Relaxed structures from a DFT study of these cases:
- I in place of one Ir atom 1.8 Å below the Ir(100) surface
- I in place of one Ir atom 3.8 Å below the Ir(100) surface

They can include metastable forms, forms that only their symmetry keeps from distorting, and reference structures, such as a clean host or a free molecule. Many lattices were held, and may come from another functional. Learned potentials proposed many of the starting structures, and made any amorphous part.

A slab (1 I and 47 Ir atoms), relaxed in rev-vdW-DF2 with the first 16 atoms held:
48
Lattice="7.7231 0 0 0 7.7231 0 0 0 23.2" pbc="T T F"
Ir 1.931 0 5.5
Ir 5.792 0 5.5
Ir 0 1.931 5.5
Ir 3.862 1.931 5.5
Ir 1.931 3.862 5.5
Ir 5.792 3.862 5.5
Ir 0 5.792 5.5
Ir 3.862 5.792 5.5
Ir 0 0 7.431
Ir 3.862 0 7.431
Ir 1.931 1.931 7.431
Ir 5.792 1.931 7.431
Ir 0 3.862 7.431
Ir 3.862 3.862 7.431
Ir 1.931 5.792 7.431
Ir 5.792 5.792 7.431
Ir 3.863 5.792 9.347
Ir 3.871 1.931 9.354
Ir 7.719 1.931 9.36
Ir 1.928 3.872 9.361
Ir 5.795 3.864 9.352
Ir 7.721 5.792 9.356
Ir 1.929 7.713 9.361
Ir 5.795 7.72 9.352
Ir 0.002 0.003 11.293
Ir 3.861 0.012 11.284
Ir 1.933 1.931 11.3
Ir 5.797 1.931 11.286
Ir 3.861 3.849 11.284
Ir 0.002 3.859 11.293
Ir 1.941 5.792 11.285
Ir 5.782 5.792 11.291
Ir 1.928 0.034 13.244
Ir 5.778 0.019 13.199
Ir 3.825 1.931 13.243
Ir 1.928 3.827 13.245
Ir 5.778 3.843 13.199
Ir 0.007 5.792 13.179
Ir 3.849 5.792 13.231
Ir 0.032 1.931 13.273
Ir 7.694 3.923 15.031
Ir 1.898 5.792 15.036
Ir 5.805 5.792 15.034
Ir 7.694 7.662 15.031
Ir 5.864 1.931 15.061
Ir 3.871 3.919 15.066
Ir 3.871 7.666 15.066
I 3.836 1.931 16.885

A slab (1 I and 47 Ir atoms), relaxed in rev-vdW-DF2 with the first 16 atoms held:
48
Lattice="7.7231 0 0 0 7.7231 0 0 0 23.2" pbc="T T F"
Ir 1.931 0 5.5
Ir 5.792 0 5.5
Ir 0 1.931 5.5
Ir 3.862 1.931 5.5
Ir 1.931 3.862 5.5
Ir 5.792 3.862 5.5
Ir 0 5.792 5.5
Ir 3.862 5.792 5.5
Ir 0 0 7.431
Ir 3.862 0 7.431
Ir 1.931 1.931 7.431
Ir 5.792 1.931 7.431
Ir 0 3.862 7.431
Ir 3.862 3.862 7.431
Ir 1.931 5.792 7.431
Ir 5.792 5.792 7.431
Ir 0 1.93 9.347
Ir 3.862 1.93 9.347
Ir -0.001 5.793 9.347
Ir 3.862 5.793 9.347
Ir 1.931 0 9.354
Ir 5.792 0 9.352
Ir 1.93 3.862 9.363
Ir 5.792 3.862 9.354
Ir 0 0 11.27
Ir 3.863 0 11.271
Ir 5.792 1.93 11.27
Ir 1.931 1.952 11.293
Ir 0.021 3.862 11.293
Ir 3.84 3.862 11.293
Ir 1.931 5.772 11.293
Ir 5.792 5.793 11.271
Ir 1.932 0 13.23
Ir 5.794 0 13.211
Ir 0.017 1.946 13.191
Ir 3.846 1.947 13.191
Ir 5.793 3.861 13.23
Ir 0.017 5.777 13.191
Ir 3.846 5.776 13.191
Ir 3.891 0 15.041
Ir 7.696 0 15.042
Ir 1.931 1.949 14.981
Ir 5.793 1.903 15.041
Ir 0.02 3.861 14.98
Ir 3.844 3.861 14.981
Ir 1.932 5.773 14.981
Ir 5.793 5.82 15.041
I 1.933 3.859 16.902

A slab (1 I and 47 Ir atoms), relaxed in rev-vdW-DF2 with the first 16 atoms held:
48
Lattice="7.7231 0 0 0 7.7231 0 0 0 23.2" pbc="T T F"
Ir 1.931 0 5.5
Ir 5.792 0 5.5
Ir 0 1.931 5.5
Ir 3.862 1.931 5.5
Ir 1.931 3.862 5.5
Ir 5.792 3.862 5.5
Ir 0 5.792 5.5
Ir 3.862 5.792 5.5
Ir 0 0 7.431
Ir 3.862 0 7.431
Ir 1.931 1.931 7.431
Ir 5.792 1.931 7.431
Ir 0 3.862 7.431
Ir 3.862 3.862 7.431
Ir 1.931 5.792 7.431
Ir 5.792 5.792 7.431
Ir 1.931 0 9.338
Ir 5.792 3.862 9.338
Ir 5.793 0 9.352
Ir 3.865 1.928 9.353
Ir 7.72 1.928 9.353
Ir 1.931 3.862 9.37
Ir 3.865 5.796 9.354
Ir 7.72 5.795 9.353
Ir 0.019 0 11.278
Ir 3.844 0.001 11.278
Ir 1.931 1.944 11.3
Ir 5.792 1.951 11.278
Ir 0.013 3.862 11.3
Ir 3.849 3.862 11.3
Ir 1.931 5.779 11.3
Ir 5.793 5.775 11.278
Ir 1.931 0 13.188
Ir 5.792 0.001 13.203
Ir 3.885 1.907 13.192
Ir 7.699 1.907 13.191
Ir 5.792 3.862 13.189
Ir 3.886 5.816 13.191
Ir 7.699 5.817 13.192
I 1.931 3.864 14.191
Ir 3.93 0 15.06
Ir 7.653 0.001 15.06
Ir 5.792 1.861 15.06
Ir 5.793 5.862 15.06
Ir 1.931 1.596 15.311
Ir 4.198 3.862 15.313
Ir 7.387 3.861 15.313
Ir 1.93 6.13 15.313

A slab (1 I and 47 Ir atoms), relaxed in rev-vdW-DF2 with the first 16 atoms held:
48
Lattice="7.7231 0 0 0 7.7231 0 0 0 23.2" pbc="T T F"
Ir 1.931 0 5.5
Ir 5.792 0 5.5
Ir 0 1.931 5.5
Ir 3.862 1.931 5.5
Ir 1.931 3.862 5.5
Ir 5.792 3.862 5.5
Ir 0 5.792 5.5
Ir 3.862 5.792 5.5
Ir 0 0 7.431
Ir 3.862 0 7.431
Ir 1.931 1.931 7.431
Ir 5.792 1.931 7.431
Ir 0 3.862 7.431
Ir 3.862 3.862 7.431
Ir 1.931 5.792 7.431
Ir 5.792 5.792 7.431
Ir 3.862 1.892 9.329
Ir 1.892 3.862 9.329
Ir 5.831 3.862 9.329
Ir 3.862 5.831 9.329
Ir 1.931 0 9.368
Ir 5.793 0 9.367
Ir 0 1.93 9.368
Ir 0 5.793 9.368
Ir 0 0 11.338
Ir 3.862 0 11.331
Ir 1.881 1.881 11.331
Ir 5.842 1.881 11.331
Ir 0 3.861 11.331
I 3.861 3.862 11.34
Ir 1.881 5.842 11.331
Ir 5.842 5.842 11.331
Ir 1.93 0 13.308
Ir 5.792 0 13.308
Ir 0 1.93 13.308
Ir 3.861 1.901 13.345
Ir 1.9 3.862 13.346
Ir 5.822 3.862 13.346
Ir -0.001 5.793 13.308
Ir 3.861 5.822 13.346
Ir 0 0 15.138
Ir 3.861 3.861 15.124
Ir 3.861 0 15.168
Ir 1.921 1.921 15.158
Ir 5.801 1.921 15.158
Ir 7.722 3.862 15.169
Ir 1.92 5.802 15.158
Ir 5.801 5.802 15.158
